Relaxed structures from a DFT study of C on Si's site at the stacking fault (4,1) on (0001) in SiC (P63mc); 4H polytype

They can include metastable forms, forms that only their symmetry keeps from distorting, and reference structures, such as a clean host or a free molecule. Many lattices were held, and may come from another functional. Learned potentials proposed many of the starting structures, and made any amorphous part.

A periodic cell with the fault and a point defect at one site (109 C and 107 Si atoms), relaxed in r2SCAN:
216
Lattice="9.2277 -5.3276 0 0 10.6552 0 0 0 22.6585" pbc="T T T"
Si 4.612 -2.656 0.009
Si 7.699 -2.666 0.009
Si 3.077 0.041 0.036
Si 6.154 -0.001 0.012
Si 1.574 2.643 0.036
Si 4.579 2.643 0.037
Si 7.682 2.662 0.009
Si 0.006 5.321 0.009
Si 3.077 5.329 0.012
Si 6.147 5.32 0.009
Si 1.542 7.999 0.009
Si -0.001 10.654 0.012
C 7.722 -2.672 1.899
C 4.605 -2.632 1.9
C 6.161 -0.006 1.902
C 7.658 2.656 1.899
C 0.023 5.304 1.9
C 3.076 5.339 1.902
C 6.129 5.304 1.899
C 9.218 5.322 1.902
C 1.548 8.023 1.899
C 3.076 0.196 1.964
C 1.708 2.566 1.964
C 4.444 2.565 1.964
Si 6.152 -3.552 2.52
Si 7.699 -0.893 2.523
Si 1.55 -0.839 2.528
Si 4.602 -0.839 2.528
Si 0.049 1.761 2.528
C 3.076 1.776 2.526
Si 6.104 1.761 2.528
Si 1.575 4.405 2.528
Si 4.577 4.405 2.528
Si 7.68 4.434 2.523
Si 0 7.104 2.52
Si 3.076 7.114 2.523
C 3.076 1.776 4.205
C 6.152 -3.552 4.404
C 1.537 -0.888 4.406
C 4.615 -0.888 4.406
C 7.692 -0.889 4.406
C -0.001 1.775 4.405
C 6.153 1.775 4.405
C 1.538 4.441 4.406
C 4.614 4.441 4.405
C 7.688 4.438 4.406
C 0 7.104 4.404
C 3.076 7.106 4.406
Si 7.691 -4.441 5.033
Si 3.076 -1.774 5.033
Si 6.153 -1.775 5.033
Si 1.554 0.897 4.986
Si 4.599 0.897 4.986
Si 7.689 0.887 5.033
Si 3.076 3.534 4.986
Si 0.002 3.551 5.033
Si 6.15 3.551 5.033
Si 1.539 6.216 5.033
Si 4.612 6.216 5.033
Si -0.001 8.881 5.033
C 7.691 -4.439 6.925
C 6.151 -1.775 6.926
C 9.226 -1.775 6.923
C 1.552 0.896 6.896
C 4.6 0.896 6.896
C 7.688 0.888 6.925
C 3.076 3.536 6.896
C 6.153 3.553 6.924
C 1.538 6.214 6.925
C 4.613 6.214 6.925
C 0.001 8.881 6.925
C 3.076 8.878 6.924
Si 1.541 -0.883 7.539
Si 4.611 -0.883 7.539
Si 7.689 -0.887 7.55
Si 0.006 1.776 7.539
Si 3.076 1.776 7.543
Si 6.146 1.776 7.539
Si 1.541 4.435 7.539
Si 4.611 4.434 7.539
Si 7.69 4.44 7.55
Si 3.076 7.103 7.55
Si 6.152 -3.552 7.55
Si 0 7.104 7.55
C 6.152 -3.552 9.438
C 1.538 -0.884 9.431
C 4.614 -0.885 9.431
C 7.69 -0.888 9.438
C 0.003 1.774 9.431
C 3.076 1.776 9.433
C 6.149 1.774 9.431
C 1.541 4.438 9.431
C 4.611 4.438 9.431
C 7.689 4.439 9.438
C 0 7.103 9.438
C 3.076 7.104 9.438
Si 4.614 -2.662 10.062
Si 7.691 -2.665 10.062
Si 0 0 10.063
Si 3.076 0.001 10.062
Si 6.152 0 10.063
Si 1.539 2.663 10.062
Si 4.613 2.663 10.062
Si 7.688 2.663 10.062
Si 0.002 5.327 10.062
Si 3.076 5.327 10.063
Si 6.15 5.327 10.062
Si 1.538 7.993 10.062
C 4.614 -2.663 11.953
C 7.691 -2.665 11.953
C 0 -0.001 11.953
C 3.076 0 11.953
C 6.152 0 11.953
C 1.538 2.663 11.953
C 4.614 2.663 11.953
C 7.689 2.663 11.953
C 0.001 5.327 11.953
C 3.076 5.327 11.953
C 6.151 5.327 11.953
C 1.538 7.992 11.953
Si 3.076 -1.776 12.581
Si 6.153 -1.776 12.58
Si 1.538 0.887 12.58
Si 4.614 0.887 12.58
Si 7.691 0.887 12.581
Si 0.001 3.551 12.581
Si 3.076 3.551 12.58
Si 6.152 3.551 12.581
Si 1.539 6.216 12.58
Si 4.614 6.216 12.581
Si 7.69 6.215 12.58
Si 0 8.879 12.58
C 7.69 -4.441 14.471
C 3.077 -1.777 14.471
C 6.153 -1.777 14.471
C 1.538 0.887 14.47
C 4.615 0.887 14.47
C 7.691 0.887 14.471
C 0 3.551 14.471
C 3.077 3.551 14.47
C 6.153 3.551 14.471
C 1.539 6.216 14.471
C 4.614 6.216 14.471
C 0 8.879 14.471
Si 6.152 -3.552 15.104
Si 1.538 -0.889 15.103
Si 4.615 -0.889 15.103
Si 7.69 -0.888 15.105
Si 0 1.775 15.103
Si 3.076 1.775 15.102
Si 6.153 1.775 15.103
Si 1.538 4.439 15.103
Si 4.615 4.439 15.103
Si 7.69 4.439 15.104
Si 0.001 7.103 15.105
Si 3.077 7.103 15.105
C 6.153 -3.552 17.001
C 1.539 -0.889 16.997
C 4.615 -0.889 16.997
C 7.69 -0.888 17.001
C 0 1.776 16.997
C 3.077 1.775 16.996
C 6.153 1.776 16.997
C 1.538 4.439 16.997
C 4.615 4.439 16.997
C 7.691 4.44 17
C 0.001 7.103 17.001
C 3.077 7.102 17.001
Si 7.692 -4.439 17.632
Si 3.077 -1.776 17.63
Si 6.151 -1.776 17.632
Si 1.538 0.887 17.626
Si 4.616 0.887 17.627
Si 7.689 0.889 17.632
Si 0.001 3.551 17.63
Si 3.077 3.552 17.626
Si 6.152 3.551 17.63
Si 1.538 6.213 17.632
Si 4.615 6.213 17.632
Si 0.002 8.879 17.632
C 7.693 -4.438 19.529
C 3.077 -1.776 19.526
C 6.149 -1.775 19.529
C 1.539 0.887 19.519
C 4.615 0.887 19.52
C 7.688 0.89 19.528
C 0.001 3.551 19.526
C 3.076 3.551 19.519
C 6.153 3.551 19.525
C 1.538 6.212 19.529
C 4.615 6.211 19.529
C 0.004 8.88 19.529
Si 3.077 1.776 20.136
Si 6.153 -3.552 20.153
Si 1.543 -0.884 20.156
Si 4.61 -0.884 20.156
Si 7.69 -0.888 20.15
Si 0.007 1.777 20.156
Si 6.146 1.777 20.156
Si 1.54 4.433 20.156
Si 4.613 4.433 20.156
Si 7.692 4.44 20.15
Si 0.001 7.103 20.153
Si 3.077 7.102 20.15
C 6.152 -3.552 22.042
C 1.547 -0.878 22.05
C 7.692 -0.889 22.036
C 0.014 1.778 22.05
C 3.077 1.776 22.01
C 6.139 1.778 22.05
C 1.543 4.427 22.05
C 4.61 4.426 22.05
C 7.689 4.439 22.036
C 0.001 7.103 22.042
C 3.077 7.104 22.036
C 4.606 -0.878 22.05

A periodic cell with the fault and a point defect at one site (109 C and 107 Si atoms), relaxed in r2SCAN:
216
Lattice="9.2277 -5.3276 0 0 10.6552 0 0 0 22.6585" pbc="T T T"
Si 4.603 -2.658 0.004
Si 7.697 -2.715 0.01
Si 3.028 0.019 0.01
Si 6.152 0 0.005
Si 1.531 2.612 0.01
Si 4.625 2.67 0.004
Si 7.73 2.696 0.01
Si 0 5.315 0.004
Si 3.076 5.327 0.005
Si 6.2 5.346 0.01
Si 1.498 8.023 0.01
C 0 0 1.694
C 4.611 -2.662 1.894
C 7.684 -2.665 1.894
C 3.077 0.005 1.894
C 6.152 0 1.893
C 1.544 2.662 1.894
C 4.616 2.665 1.894
C 7.694 2.66 1.894
C 0 5.325 1.894
C 3.076 5.328 1.893
C 6.15 5.333 1.894
C 1.534 7.987 1.894
Si 6.149 -3.55 2.52
Si 1.523 -0.879 2.463
Si 4.612 -0.886 2.514
Si 7.689 -0.891 2.514
Si 0 1.759 2.463
Si 3.079 1.777 2.52
Si 6.154 1.776 2.514
Si 1.539 4.437 2.514
Si 4.615 4.442 2.514
Si 7.704 4.448 2.463
Si 0 7.1 2.52
Si 3.073 7.104 2.514
C 6.15 -3.551 4.403
C 1.524 -0.88 4.368
C 4.612 -0.886 4.4
C 7.689 -0.89 4.4
C 0 1.76 4.368
C 3.078 1.777 4.403
C 6.154 1.776 4.4
C 1.539 4.438 4.4
C 4.615 4.442 4.4
C 7.704 4.448 4.368
C 0 7.101 4.403
C 3.073 7.104 4.4
Si 7.692 -4.441 5.02
Si 3.068 -1.771 5.017
Si 6.15 -1.776 5.033
Si 1.535 0.887 5.02
Si 4.615 0.89 5.032
Si 7.691 0.886 5.033
Si 0 3.542 5.017
Si 3.078 3.552 5.032
Si 6.16 3.557 5.017
Si 1.537 6.214 5.033
Si 4.613 6.217 5.032
Si 0 8.882 5.02
C 7.691 -4.44 6.918
C 3.071 -1.773 6.916
C 6.15 -1.776 6.926
C 1.537 0.888 6.918
C 4.615 0.889 6.925
C 7.69 0.887 6.925
C 0 3.546 6.916
C 3.077 3.552 6.925
C 6.156 3.554 6.916
C 1.537 6.214 6.925
C 4.613 6.217 6.925
C 0 8.88 6.918
Si 6.152 -3.552 7.548
Si 1.536 -0.887 7.546
Si 4.611 -0.887 7.548
Si 7.69 -0.89 7.547
Si 0 1.774 7.547
Si 3.075 1.776 7.548
Si 6.153 1.778 7.548
Si 1.537 4.438 7.547
Si 4.616 4.44 7.548
Si 7.691 4.441 7.547
Si 0 7.104 7.548
Si 3.074 7.105 7.548
C 6.152 -3.552 9.438
C 1.537 -0.888 9.437
C 4.613 -0.889 9.438
C 7.69 -0.889 9.438
C 0 1.775 9.437
C 3.075 1.775 9.438
C 6.152 1.777 9.438
C 1.537 4.439 9.438
C 4.615 4.439 9.438
C 7.69 4.44 9.437
C 0 7.104 9.438
C 3.076 7.105 9.438
Si 4.614 -2.664 10.066
Si 7.69 -2.664 10.066
Si 0 0 10.066
Si 3.075 0 10.066
Si 6.152 0 10.065
Si 1.537 2.664 10.066
Si 4.613 2.663 10.066
Si 7.69 2.664 10.066
Si 0 5.328 10.066
Si 3.076 5.328 10.065
Si 6.152 5.327 10.066
Si 1.538 7.992 10.066
C 4.614 -2.664 11.957
C 7.69 -2.664 11.957
C 0 0 11.956
C 3.076 -0.001 11.957
C 6.152 0 11.956
C 1.538 2.664 11.957
C 4.613 2.663 11.957
C 7.689 2.663 11.957
C 0 5.328 11.957
C 3.076 5.327 11.956
C 6.151 5.327 11.957
C 1.538 7.991 11.957
Si 7.689 -4.44 12.583
Si 3.076 -1.776 12.584
Si 6.152 -1.776 12.584
Si 1.538 0.888 12.583
Si 4.614 0.887 12.584
Si 7.689 0.887 12.584
Si 0 3.552 12.584
Si 3.076 3.552 12.584
Si 6.151 3.551 12.584
Si 1.538 6.215 12.584
Si 4.613 6.215 12.584
Si 0 8.879 12.583
C 7.689 -4.44 14.473
C 3.076 -1.776 14.474
C 6.151 -1.776 14.476
C 1.538 0.888 14.472
C 4.615 0.887 14.476
C 7.689 0.887 14.476
C 0 3.551 14.473
C 3.076 3.552 14.475
C 6.152 3.551 14.474
C 1.538 6.214 14.475
C 4.613 6.215 14.476
C 0 8.878 14.473
Si 6.152 -3.552 15.106
Si 1.538 -0.888 15.104
Si 4.612 -0.889 15.108
Si 7.691 -0.89 15.108
Si 0 1.775 15.104
Si 3.076 1.776 15.106
Si 6.152 1.777 15.108
Si 1.537 4.438 15.108
Si 4.615 4.439 15.109
Si 7.69 4.439 15.104
Si 0 7.103 15.106
Si 3.075 7.105 15.108
C 6.151 -3.552 17
C 1.536 -0.887 16.997
C 4.61 -0.888 17.005
C 7.692 -0.892 17.005
C 0 1.773 16.997
C 3.077 1.776 17
C 6.154 1.779 17.005
C 1.536 4.435 17.005
C 4.618 4.439 17.005
C 7.692 4.44 16.997
C 0 7.102 17
C 3.074 7.106 17.005
Si 7.691 -4.441 17.629
Si 3.066 -1.771 17.641
Si 6.149 -1.776 17.632
Si 1.537 0.887 17.629
Si 4.616 0.89 17.632
Si 7.691 0.885 17.632
Si 0 3.54 17.641
Si 3.079 3.551 17.632
Si 6.162 3.557 17.641
Si 1.537 6.212 17.632
Si 4.613 6.217 17.632
Si 0 8.88 17.629
C 7.688 -4.439 19.519
C 3.055 -1.764 19.548
C 6.145 -1.775 19.524
C 1.54 0.889 19.519
C 4.619 0.893 19.524
C 7.692 0.881 19.524
C 0 3.527 19.548
C 3.083 3.553 19.524
C 6.173 3.564 19.548
C 1.535 6.208 19.524
C 4.609 6.221 19.524
C 0 8.877 19.519
Si 6.149 -3.551 20.145
Si 3.079 1.777 20.145
Si 0 7.099 20.145
Si 1.503 -0.868 20.177
Si 4.605 -0.883 20.151
Si 7.689 -0.899 20.15
Si 0 1.735 20.177
Si 6.161 1.78 20.15
Si 1.538 4.429 20.15
Si 4.623 4.445 20.15
Si 7.725 4.459 20.178
Si 3.067 7.108 20.15
C 6.142 -3.547 22.029
C 4.583 -0.878 22.034
C 7.697 -0.92 22.034
C 3.086 1.781 22.029
C 6.176 1.798 22.034
C 1.531 4.407 22.034
C 4.645 4.449 22.034
C 0 7.092 22.029
C 3.052 7.125 22.034
C 1.372 -0.792 22.095
C 0 1.584 22.095
C 7.857 4.536 22.096
C 0 0 22.653
